Relaxed surfaces of V5C2 (C2/c)

Miller indices refer to the conventional cell with roughly a = 11.4 Å, b = 5.0 Å, c = 5.4 Å, beta = 97.5°. A slab's termination, or an adsorbate's site, needn't be the most stable one. Unless it was free, the lattice is the bulk crystal's, which may come from another functional.

A (510) slab (24 C and 60 V atoms), relaxed in r2SCAN:
84
Lattice="5.338 0 0 -0.7178 13.6024 0 0 0 26.041" pbc="T T F"
C 3.641 3.224 7.522
C 1.555 8.737 7.576
V 2.687 4.958 7.748
V 3.284 7.726 7.741
V 1.976 13.113 7.705
V 1.835 2.42 7.929
V 2.447 10.56 7.933
V -0.041 4.207 8.038
V 4.558 12.225 8.011
V 0.763 6.945 8.053
V 4.428 1.514 8.183
V -0.102 9.566 8.305
C 0.942 0.611 8.424
C 4.251 6.046 8.592
C 2.888 12.201 9.347
C 1.546 4.15 9.393
V 1.985 8.644 9.668
V 2.574 0.432 9.776
V 3.353 3.148 9.763
V 1.07 11.325 9.847
V 2.493 6.04 9.881
V 0.68 2.377 10.037
V 4.601 7.672 10.003
V 4.541 13.281 10.08
V 3.76 10.594 10.208
V -0.154 5.103 10.309
C 0.216 9.593 10.51
C 4.205 1.484 10.6
C 2.888 7.698 11.376
C 0.819 13.209 11.466
V 1.881 4.113 11.612
V 2.637 12.21 11.729
V 1.066 6.853 11.93
V 1.861 9.54 11.863
V 2.486 1.556 11.956
V 4.591 3.128 12.046
V -0.039 11.458 12.091
V 4.519 8.769 12.17
V 3.734 6.081 12.255
V 5.167 0.57 12.389
C 0.205 5.09 12.521
C 3.498 10.582 12.664
C 2.871 3.199 13.377
C 0.826 8.692 13.52
V 1.202 13.212 13.652
V 2.635 7.701 13.786
V 1.07 2.323 13.95
V 1.85 5.013 13.871
V 1.778 10.653 13.995
V -0.035 6.929 14.111
V 3.883 12.226 14.085
V 4.508 4.242 14.178
V 3.732 1.572 14.312
V 4.488 9.669 14.429
C 0.212 0.572 14.575
C 3.481 6.084 14.665
C 2.164 12.298 15.441
C 0.815 4.189 15.531
V 1.185 8.679 15.732
V 2.61 3.188 15.833
V 1.828 0.501 15.961
V 1.768 6.11 16.038
V 0.351 11.405 16.004
V -0.039 2.457 16.194
V 3.876 7.742 16.16
V 3.016 10.634 16.278
V 3.795 13.349 16.265
V 4.384 5.138 16.373
C 4.823 9.632 16.648
C 3.482 1.581 16.694
C 2.118 7.736 17.449
C 0.089 13.171 17.617
V 1.133 4.216 17.736
V 1.942 12.268 17.858
V 1.812 1.557 18.03
V 0.269 6.837 17.988
V 1.072 9.575 18.003
V 3.922 3.222 18.108
V 4.534 11.362 18.112
V 4.393 0.669 18.336
V 3.085 6.056 18.3
V 3.682 8.824 18.293
C 4.814 5.045 18.465
C 2.728 10.558 18.519

A (312) slab (24 C and 60 V atoms), relaxed in r2SCAN:
84
Lattice="8.6063 0 0 -1.9913 9.119 0 0 0 25.3894" pbc="T T F"
C 2.85 5.915 7.68
V 4.1 7.413 7.665
V 6.533 6.296 7.787
C -0.053 6.655 7.844
V 6.792 0.952 7.86
V 2.976 1.19 7.884
V 0.408 2.267 7.998
V 7.097 3.651 7.982
V 1.171 4.924 8.047
V 4.489 4.665 8.109
C 4.803 0.222 8.219
V 1.681 7.536 8.328
C 5.742 8.321 8.404
V -0.765 8.45 8.578
V 5.082 2.153 9.189
C 1.522 1.333 9.481
C 7.208 2.233 9.46
V 2.615 3.09 9.476
V 3.237 5.803 9.718
V -0.442 5.929 9.689
V 5.701 6.906 9.89
V 3.793 8.508 9.889
V 3.36 0.346 10.041
V 8.282 0.497 10.011
V 0.249 3.237 10.225
C 4.273 4.025 10.235
C 1.359 4.983 10.211
V 6.374 4.144 10.281
V 1.67 7.008 11.131
C 6.794 6.045 11.398
C 3.821 7.044 11.354
V -0.771 7.851 11.388
V 6.755 1.673 11.503
V 1.825 1.469 11.591
V 4.307 2.568 11.671
V 2.417 4.166 11.813
V 4.881 5.268 11.891
V -0.002 5.104 12.019
C -0.06 0.666 12.136
C 0.888 8.843 12.137
V 5.454 8.041 12.167
V 3.024 8.901 12.311
V 0.308 2.618 13.078
V 6.484 3.478 13.222
C 5.383 1.734 13.253
C 2.445 2.676 13.252
V 3.334 6.415 13.37
V 7.057 6.251 13.498
V 0.916 7.353 13.576
V -0.974 8.951 13.718
V 3.499 0.931 13.798
V 7.175 0.727 13.887
V 4.103 3.668 14.001
C -0.489 4.475 14.035
C 5.145 5.474 13.992
V 1.663 4.511 14.259
V 5.565 7.375 15.109
C 1.974 6.536 15.179
C -0.941 7.494 15.155
V 3.083 8.282 15.164
V 1.963 2.054 15.349
V 5.648 1.903 15.378
V -0.461 3.011 15.5
V 6.238 4.613 15.5
V 3.774 5.59 15.7
V 0.095 5.716 15.671
C 6.722 0.167 15.929
C 3.802 1.067 15.909
V 0.717 8.429 15.913
V 0.242 0.247 16.2
V 4.098 3.069 16.812
C 6.197 3.198 16.986
V 1.651 3.983 17.062
C 0.521 2.178 17.171
V 2.161 6.595 17.343
V -1.157 6.854 17.281
V 4.916 0.133 17.391
V 4.842 7.868 17.408
V 2.348 1.21 17.505
V 7.138 1.448 17.53
C 3.386 4.864 17.545
V 5.405 5.223 17.603
V -0.768 4.106 17.724
C 0.483 5.604 17.71

A (221) slab (24 C and 60 V atoms), relaxed in r2SCAN:
84
Lattice="6.1572 0 0 -0.7535 11.7479 0 0 0 26.4971" pbc="T T F"
V 2.923 9.93 7.412
V -0.024 7.833 8.008
C 4.13 8.445 7.975
V 4.111 3.535 8.124
V 5.813 1.198 8.174
C 1.157 9.543 8.239
V 0.038 4.889 8.297
C 1.296 6.414 8.281
V 5.231 10.178 8.295
V 4.228 6.372 8.355
C 3.609 11.544 8.529
V 1.606 2.91 8.646
V 1.198 11.637 8.58
V 2.339 7.941 8.949
V 2.426 5.081 9.278
V 3.519 1.29 9.687
C 1.142 1.306 9.817
C 3.528 3.347 10.022
V 5.617 2.691 10.137
V 4.616 8.143 10.145
V 2.875 10.295 10.052
C 0.646 4.454 10.289
V 0.588 9.447 10.287
V 5.022 11.616 10.329
V 4.68 5.092 10.42
V 0.54 6.624 10.463
C 3.205 6.633 10.505
V 1.779 2.866 11.117
V 1.811 0.104 11.389
V 2.259 8.103 11.69
C -0.11 8.168 11.776
V 2.319 5.38 12.032
C 2.212 10.165 12
V 3.987 3.073 12.125
V 4.353 9.59 12.213
V 4.086 0.249 12.294
V 0.017 4.495 12.305
V 4.475 6.798 12.35
C -0.685 11.401 12.518
V 0.022 1.707 12.717
C 2.462 1.661 12.701
V 0.461 9.723 13.117
V 0.487 6.965 13.38
V 1.68 3.233 13.78
C 5.397 3.28 13.796
C 1.633 5.288 13.979
V 2.63 9.891 14.147
V 1.685 0.445 14.192
V 3.773 4.692 14.203
V 2.752 7.098 14.284
V 3.871 1.868 14.372
C 4.893 6.524 14.497
V 4.787 11.308 14.466
C 1.058 8.521 14.721
V 4.847 8.585 14.807
V -0.11 4.836 15.108
V -0.077 2.074 15.38
V 0.408 10.064 16.034
C 3.901 10.056 15.992
V 2.425 11.596 16.077
C 1.056 0.487 16.208
V 2.083 5.072 16.169
V 0.361 7.241 16.21
V 2.241 2.249 16.36
V 4.23 6.393 16.446
V 2.489 8.545 16.352
C 4.331 1.594 16.475
C 0.56 3.634 16.68
V 4.34 3.651 16.81
V 4.68 11.608 17.219
V 4.767 8.747 17.548
V 0.096 2.03 17.852
V -0.249 5.052 17.917
C 3.497 5.145 17.968
V 2.878 10.316 18.142
V 1.664 0.051 18.2
V 1.874 6.511 18.202
C -0.348 10.274 18.216
V 2.046 3.743 18.323
C -0.208 7.145 18.258
V 3.748 1.406 18.373
C 2.975 8.243 18.522
V 0.972 8.855 18.489
V 4.182 6.759 19.085

A (021) slab (20 C and 50 V atoms), relaxed in r2SCAN:
70
Lattice="7.6643 0 0 -0.3765 8.598 0 0 0 25.814" pbc="T T F"
C 6.367 7.321 7.93
C 4.646 1.057 8.049
V 1.68 4.927 8.016
V 6.696 0.675 8.247
V 4.444 7.615 8.197
V 3.371 2.726 8.282
V 6.576 5.444 8.521
V 0.819 2.463 8.582
V 2.749 0.297 8.744
C 2.602 6.749 8.674
V 0.55 7.148 8.661
V 5.765 3.017 8.968
V 3.963 5.182 9.169
C 0.753 0.536 9.495
C 2.181 3.753 9.578
V 4.739 1.142 10.1
C -0.143 6.078 10.336
V 6.166 7.645 10.325
V 0.172 3.897 10.472
V 1.877 5.63 10.499
V 2.091 1.836 10.675
V 3.576 7.392 10.673
V 7.156 1.431 10.855
V 3.812 3.479 10.923
V 5.642 5.148 10.943
C 5.862 3.024 11.056
V 0.939 8.002 11.193
C 3.642 5.469 11.661
C 5.384 0.057 11.751
V -0.1 6.056 12.376
C 3.071 2.431 12.584
V 3.36 0.292 12.702
V 5.132 1.926 12.741
V 1.732 4.015 12.764
V 4.915 6.819 12.856
V 6.835 3.602 12.958
V 1.101 1.532 13.112
V 2.353 6.407 13.05
V 6.618 8.496 13.073
C 1.013 7.99 13.23
V 4.185 4.366 13.438
C 6.742 1.766 14.063
C 0.443 4.953 14.153
V 3.146 2.42 14.621
C 5.887 7.398 14.758
V 6.107 5.273 14.871
V 0.272 6.943 14.891
V 4.97 0.393 14.959
V 0.509 3.03 15.141
V 1.994 8.586 15.139
V 2.208 4.792 15.315
V 3.913 6.525 15.342
V 5.584 2.777 15.489
C 4.227 4.344 15.478
V 7.387 0.682 15.714
C 1.904 6.668 16.236
C 3.708 1.287 16.319
V 0.122 5.24 16.645
V 5.984 7.404 16.846
V 1.712 1.527 17.07
C 1.483 3.673 17.14
V 3.535 3.273 17.153
V 3.266 7.958 17.232
V 5.173 4.978 17.293
V 0.714 7.696 17.532
V 5.429 1.149 17.567
V 7.305 2.807 17.617
C 7.48 0.767 17.765
V 2.405 5.495 17.798
C 5.383 3.101 17.884

A (51-1) slab (24 C and 60 V atoms), relaxed in r2SCAN:
84
Lattice="7.2869 0 0 -1.6805 10.2532 0 0 0 26.9187" pbc="T T F"
V 2.183 4.411 7.505
V 4.657 4.107 8.216
V 1.238 8.394 8.205
C 5.364 5.942 8.304
C 1.577 6.153 8.308
V -0.897 10.063 8.401
V 0.887 2.645 8.489
V 3.526 6.631 8.613
C 3.007 2.869 8.801
V -0.14 5.185 8.766
V 3.725 9.362 8.804
V 3.303 0.76 8.893
C 6.315 3.227 9.129
V 5.974 7.7 9.107
V 2.362 4.587 9.768
V 6.65 1.302 10.024
C 2.006 9.111 10.019
V 1.239 7.135 10.126
C 5.369 9.343 10.176
V 4.56 2.92 10.315
V 4.892 5.608 10.424
V 0.1 9.649 10.533
V 2.042 2.146 10.674
C -0.33 5.862 10.826
V 3.752 8.137 10.789
V -0.046 3.763 10.912
C 2.996 6.186 10.968
V 4.271 0.449 11.199
V -1.018 7.63 11.66
C 0.295 1.862 11.983
V 5.129 10.172 12.092
C 3.66 2.125 12.182
V 3.296 4.315 12.151
V 1.216 5.944 12.311
V 1.49 8.649 12.348
V 5.703 2.426 12.57
V 6.013 5.163 12.708
C 3.508 8.967 12.747
V 2.034 0.907 12.79
V 3.93 6.776 12.837
C -0.421 9.198 12.904
V 0.948 3.437 13.225
V 4.547 0.427 13.693
C 4.236 4.918 14.014
V 3.461 2.956 14.129
V -0.114 7.34 14.082
C 0.308 5.15 14.171
V 5.089 8.953 14.21
V -0.207 1.437 14.348
V 2.325 5.467 14.57
V 2.599 8.173 14.608
C 1.836 1.739 14.737
V 5.973 3.945 14.826
V 0.519 9.802 14.768
C 5.201 2.001 14.936
V 4.833 6.487 15.258
V 1.225 3.414 15.72
V 5.542 0.1 16.006
C 0.819 7.931 15.951
V 0.063 5.979 16.13
C 4.146 8.254 16.093
V 3.453 1.718 16.244
V 3.715 4.467 16.385
V -1.077 8.509 16.495
V 0.935 0.943 16.603
C 5.733 4.773 16.742
V 2.576 6.981 16.793
V 6.133 2.561 16.895
C 1.809 5.006 16.9
V 1.453 9.529 17.151
C 6.468 0.636 17.79
V 5.129 6.416 17.812
V 2.193 3.103 18.026
C 2.489 0.994 18.117
V 0.09 4.755 18.114
V 3.955 8.932 18.153
V 0.289 7.486 18.306
V 4.609 1.218 18.429
V 4.712 4.053 18.518
C 2.238 7.964 18.61
C 5.739 8.174 18.614
V 2.578 5.722 18.713
V -0.842 10.01 18.702
V 1.632 9.705 19.413

A (111) slab (16 C and 40 V atoms), relaxed in r2SCAN with the first 22 atoms held:
56
Lattice="6.1572 0 0 -1.3758 7.1558 0 0 0 27.8386" pbc="T T F"
V 4.113 3.181 12.23
V 0.027 4.727 12.234
C 2.463 4.673 12.224
C 2.992 1.338 12.491
C 0.085 2.676 12.626
V 5.122 0.833 12.887
V 1.674 6.443 12.883
C -0.762 6.497 12.893
V 1.216 1.237 13.679
V 3.867 5.278 13.84
V 1.699 3.88 13.998
V 5.538 3.189 14.478
V 3.37 1.791 14.636
V -0.137 5.832 14.797
C 1.841 0.572 15.583
V 5.562 0.625 15.593
V 2.115 6.236 15.589
C 0.994 4.393 15.85
C 4.244 5.73 15.985
V 1.052 2.342 16.242
V 3.124 3.887 16.246
C 4.773 2.395 16.252
V 4.476 5.301 7.427
V 2.191 4.353 7.855
V -0.293 2.827 8.096
V 2.285 6.786 8.109
C 4.452 1.519 8.801
V 6.078 0.185 8.925
V 2.071 1.744 8.853
C 3.583 5.52 9.189
V -0.397 5.026 9.389
C 0.736 6.881 9.356
V 3.682 3.419 9.476
C 1.272 3.525 9.493
V 1.834 5.372 10.324
V -0.28 2.281 10.419
V 3.699 0.841 10.629
V 1.373 0.167 11.146
V 4.017 5.844 11.294
V 1.865 2.793 11.418
V 3.243 1.188 17.141
V -0.795 4.287 17.061
V -0.301 6.947 17.332
V 3.569 6.235 17.865
V 1.373 4.799 18.03
V 5.397 1.767 18.174
V 1.501 2.152 18.905
V 3.611 3.661 19.002
C -0.207 3.61 19.07
C 0.407 0.355 19.207
C 3.516 1.577 19.256
V 1.157 6.923 19.412
V -1.005 5.449 19.537
C 2.899 5.505 19.77
V 4.805 0.291 20.166
V 1.287 4.34 20.277

A (31-2) slab (20 C and 50 V atoms), relaxed in r2SCAN:
70
Lattice="7.6643 0 0 1.2361 9.2516 0 0 0 25.5962" pbc="T T F"
C 1.501 5.281 7.594
V 3.495 5.138 7.807
V 4.96 1.678 8.413
V 7.283 5.351 8.429
C 3.632 3.222 8.564
V 1.496 6.908 8.605
V 7.404 2.197 8.663
C 5.111 6.051 8.73
V 6.444 7.884 8.681
V 2.45 1.488 8.868
V 3.835 7.678 8.935
V 1.766 4.004 9.074
C 6.261 0.345 9.332
V 5.387 4.066 9.445
V 0.717 0.173 9.863
C 7.432 3.856 9.937
V 3.393 5.781 10.347
V 4.3 0.19 10.386
C 2.124 7.392 10.546
V 5.819 6.613 10.61
V 6.34 1.841 10.742
V 3.715 2.739 10.696
V 8.418 5.683 10.8
C 2.315 1.018 10.918
V 7.831 8.29 11.007
V 1.056 2.64 11.09
C 4.687 4.524 11.43
V 3.773 8.265 11.579
V 6.721 4.348 11.911
C 5.837 8.085 12.061
V 2.696 4.347 12.444
V 0.518 0.717 12.525
C 6.968 2.362 12.672
V 2.104 6.918 12.674
V 2.968 1.505 12.808
V 4.704 6.058 12.788
V 5.567 0.646 12.922
C 0.703 5.202 12.924
V 7.154 6.847 13.071
V 4.976 3.216 13.152
C 3.071 8.73 13.535
V 0.95 3.215 13.685
V 5.134 8.55 14.017
C 2.985 3.039 14.167
V 6.616 4.924 14.507
V 8.742 8.525 14.589
C 5.357 6.545 14.679
V 6.918 1.881 14.796
V 3.956 4.824 14.901
V 1.331 5.722 14.854
V 1.853 0.951 14.986
C 5.548 0.172 15.05
V 4.279 1.782 15.249
V 3.371 7.374 15.21
C 7.904 3.708 15.659
V 6.955 7.391 15.734
V 2.284 3.498 16.151
C 1.411 7.219 16.265
V 5.906 3.559 16.522
V 5.221 6.075 16.729
V 5.073 9.137 16.661
C 2.561 1.513 16.866
V 7.932 5.367 16.933
V 2.464 8.931 16.915
V 6.176 0.655 16.991
C 4.04 4.342 17.032
V 0.389 2.212 17.168
V 2.712 5.886 17.183
V 4.177 2.425 17.789
C 6.171 2.282 18.002

A (010) slab (20 C and 50 V atoms), relaxed in r2SCAN:
70
Lattice="5.338 0 0 -1.4356 11.1793 0 0 0 26.5664" pbc="T T F"
V 4.003 0 8.019
C 0.14 1.317 7.973
V 4.051 2.622 8.03
V 2.474 4.653 7.97
V 4.098 6.526 7.97
V 2.521 8.557 8.03
C 1.093 9.862 7.973
V 1.334 0 8.738
V 1.348 2.577 8.838
V -0.114 8.602 8.838
V -0.225 4.617 8.895
V 1.458 6.562 8.895
C 2.927 1.247 9.297
C 3.644 9.932 9.297
C 1.63 4.454 9.829
C -0.396 6.725 9.829
V 4.801 1.049 10.294
V 3.289 3.172 10.344
V 3.282 8.008 10.344
V 1.77 10.13 10.294
V 3.286 5.59 10.439
V 2.123 1.017 11.195
V -0.89 10.163 11.195
V 0.661 3.163 11.325
V 0.617 5.59 11.288
V 0.572 8.017 11.325
C 4.303 4.39 11.858
C 2.268 6.79 11.858
C 0.307 1.158 12.202
C 0.926 10.022 12.202
V 3.963 2.388 12.769
V 2.608 8.791 12.769
V 4.003 0 12.868
V 2.503 4.551 12.869
V 4.068 6.628 12.869
V 1.334 0 13.699
V -0.166 4.551 13.698
V 1.399 6.628 13.698
V 1.294 2.388 13.798
V -0.061 8.791 13.798
C 2.976 1.158 14.364
C 3.595 10.022 14.364
C 1.634 4.39 14.709
C -0.401 6.79 14.709
V 3.33 3.163 15.241
V 3.241 8.017 15.241
V 3.286 5.59 15.279
V 4.792 1.017 15.372
V 1.779 10.163 15.372
V 0.617 5.59 16.128
V 0.62 3.172 16.223
V 0.613 8.008 16.223
V 2.132 1.049 16.273
V -0.899 10.13 16.273
C 4.299 4.454 16.737
C 2.273 6.725 16.737
C 0.258 1.247 17.269
C 0.975 9.932 17.269
V 4.017 2.577 17.728
V 2.444 4.617 17.672
V 4.127 6.562 17.672
V 2.555 8.602 17.728
V 4.003 0 17.828
V 1.334 0 18.548
V 1.382 2.622 18.537
V -0.148 8.557 18.537
C 2.809 1.317 18.593
V -0.195 4.653 18.596
V 1.429 6.526 18.596
C 3.762 9.862 18.593

A (311) slab (20 C and 50 V atoms), relaxed in r2SCAN:
70
Lattice="7.2869 0 0 -2.7478 8.1558 0 0 0 26.7591" pbc="T T F"
V 0.713 0.719 7.49
C -1.299 7.071 7.643
C 2.267 6.811 7.831
V 1.772 4.77 7.95
V 4.179 6.26 8.019
V 0.534 7.849 8.14
V -0.397 3.1 8.194
V 5.769 0.36 8.696
V 4.435 3.6 8.725
V -0.656 5.445 8.692
V 2.143 2.134 8.926
C 4.097 1.576 9.091
C 0.225 1.527 9.392
V -1.711 7.694 9.625
C 2.669 4.247 9.785
V 1.771 6.212 9.806
C -1.298 4.047 10.103
V 0.731 3.61 10.314
V 5.733 1.982 10.461
V 4.427 5.389 10.496
V 3.499 0.305 10.588
V 3.25 2.722 11.136
V 0.987 1.132 11.327
V -0.384 5.72 11.324
V 3.281 7.594 11.415
C -2.003 7.144 11.683
C 1.381 6.93 11.856
V 2.311 4.95 11.996
V 5.624 3.599 12.282
C 6.525 1.652 12.402
C 2.623 1.434 12.611
V 4.643 0.951 12.814
V 1.024 2.88 12.973
V -0.362 7.5 12.971
V 4.674 5.855 13.13
V 7.167 0.09 13.63
V 3.531 3.065 13.786
V 2.169 6.601 13.788
V -0.088 4.994 13.945
C 1.931 4.511 14.148
C 5.317 4.293 14.358
V 6.218 2.346 14.477
V 2.244 0.995 14.763
C 0.426 7.171 14.903
C 3.81 6.957 15.076
V -1.474 6.507 15.344
V 4.938 0.225 15.435
V 3.568 4.813 15.433
V 1.304 3.223 15.623
V 1.056 5.64 16.171
V 0.128 0.556 16.263
V -1.178 3.963 16.298
V 3.824 2.335 16.445
C 5.853 1.898 16.656
C 1.886 1.698 16.974
V 0.036 7.889 16.953
V 3.518 6.407 17.134
C 4.33 4.418 17.367
C 0.458 4.369 17.668
V 2.412 3.811 17.833
V 0.119 2.346 18.034
V 5.211 0.5 18.067
V -1.214 5.585 18.064
V 4.952 2.845 18.565
V 1.273 6.252 18.619
V -2.372 7.841 18.741
V 2.782 1.175 18.809
C -0.46 7.29 18.928
C 3.106 7.03 19.116
V 3.842 5.226 19.269

A (210) slab (24 C and 60 V atoms), relaxed in r2SCAN:
84
Lattice="5.338 0 0 -1.4356 14.9465 0 0 0 25.8139" pbc="T T F"
V 2.113 6.455 7.361
V 2.643 10.311 7.812
V 1.801 14.16 7.972
C 1.645 8.559 8.081
V 2.146 3.619 8.33
V 4.268 5.199 8.262
C 2.799 12.501 8.3
C 0.977 5.243 8.459
V -0.013 9.631 8.485
V -0.898 13.635 8.515
C 4.733 0.318 8.683
V -0.14 2.451 8.829
V 3.384 7.745 8.798
V 1.04 11.951 9.142
V 0.678 7.168 9.236
V 3.146 1.278 9.49
V 3.719 11.298 9.652
C 0.738 14.296 9.729
C 3.638 3.482 9.875
V 2.526 5.361 9.854
V 1.852 9.39 10.111
C 4.274 6.587 10.243
V 0.573 0.635 10.286
V 0.012 4.67 10.307
V 2.639 13.584 10.375
C 0.173 10.654 10.462
V -0.783 8.727 10.82
V 1.841 2.898 10.932
V -0.069 12.958 11.085
V 4.471 2.364 11.534
V 2.579 7.207 11.463
C 1.578 5.297 11.71
V 1.836 11.179 11.714
V 2.65 0.286 11.8
C 2.861 9.342 12.037
C 3.457 12.485 11.987
V -0.07 6.524 12.078
C 0.929 1.584 12.247
V 3.364 4.458 12.296
V -0.841 10.633 12.332
V 3.881 14.534 12.644
V 0.683 3.897 12.901
V 1.066 8.777 12.913
V 1.77 13.085 13.17
V 2.59 2.04 13.482
V 3.722 8.215 13.518
C 0.82 11.089 13.567
V 1.819 6.149 13.736
C 3.63 0.188 13.827
C 4.226 3.331 13.777
V -0.901 12.387 14.014
V -0.087 1.494 14.1
C 0.17 7.376 14.104
V 2.616 10.309 14.28
V 4.508 5.466 14.35
V 0.382 14.661 14.729
V -0.092 9.775 14.882
V 2.532 3.946 14.994
C 1.576 2.019 15.352
V 3.013 14.035 15.439
V 1.736 8.003 15.507
V 1.175 12.038 15.528
C 2.813 6.086 15.571
V -0.103 3.284 15.703
C 3.449 9.192 15.939
V 4.561 7.312 15.96
C -0.424 13.324 16.085
V 3.367 1.375 16.162
V 3.941 11.395 16.324
V 1.071 5.505 16.578
V 0.709 0.722 16.672
V 3.703 4.928 17.015
V 1.889 10.222 16.985
C 2.354 12.355 17.131
V 1.762 3.042 17.328
V 1.211 13.984 17.299
C 0.772 7.43 17.354
C 4.288 0.172 17.514
V -0.397 9.054 17.484
V 2.819 7.474 17.552
C 0.104 4.114 17.733
V 3.85 13.459 17.842
V 4.444 2.362 18.002
V -0.364 6.218 18.453

A (112) slab (20 C and 50 V atoms), relaxed in r2SCAN:
70
Lattice="6.1572 0 0 2.7833 10.7485 0 0 0 26.1326" pbc="T T F"
V 1.743 0.46 7.565
C 5.69 3.474 7.998
V 1.419 2.843 8.313
V 4.402 6.152 8.314
C 2.985 10.219 8.436
V 5.562 1.492 8.533
C 3.23 1.583 8.461
V 2.327 8.208 8.487
V 6.78 10.409 8.617
V 3.844 3.577 8.78
V 2.192 5.678 8.941
V 4.659 8.916 9.044
C 6.858 8.595 9.593
V 6.019 4.423 9.677
C 3.59 7.268 9.84
V 1.682 0.627 9.888
V 5.759 6.918 10.313
V 8.421 10.148 10.437
V 3.85 1.497 10.594
V 2.045 3.602 10.816
C 4.431 3.558 10.794
V 3.689 5.469 10.903
C 7.447 5.518 10.874
V 7.994 7.54 11.015
V 6.102 2.141 11.178
V 6.152 9.622 11.184
C 2.081 1.773 11.779
V 4.007 8.32 11.754
C 4.967 0.455 12.061
V 5.87 4.641 12.197
V 0.956 0.09 12.539
V 3.714 3.34 12.748
V 1.877 5.439 12.904
C 2.488 7.484 13.034
V 6.168 7.529 13.04
C 5.371 9.426 13.099
V 7.848 9.38 13.093
V 3.198 0.722 13.229
V 1.362 2.821 13.385
V 4.12 6.071 13.593
V 5.363 1.52 13.935
C 6.265 5.706 14.071
C 2.995 4.387 14.353
V 3.852 8.589 14.378
V 7.864 7.287 14.949
V 5.131 4.02 14.954
V 6.022 9.369 15.118
V 1.386 0.692 15.229
C 3.786 0.642 15.258
V 3.03 2.559 15.317
C 6.802 2.603 15.338
V 1.225 4.664 15.538
V 5.595 6.761 15.695
V 8.257 9.991 15.82
V 3.393 5.534 16.244
C 4.269 9.641 16.292
V 5.214 1.737 16.456
C 7.158 8.314 16.54
V 3.2 7.993 17.089
V 2.884 0.483 17.191
V 1.232 2.584 17.352
V 7.236 6.5 17.516
V 5.67 4.669 17.599
V 5.531 8.701 17.646
C 1.845 4.577 17.672
C 4.874 6.691 17.696
V 0.673 0.008 17.819
V 3.656 3.318 17.82
C 5.543 2.687 18.134
V 3.333 5.7 18.568
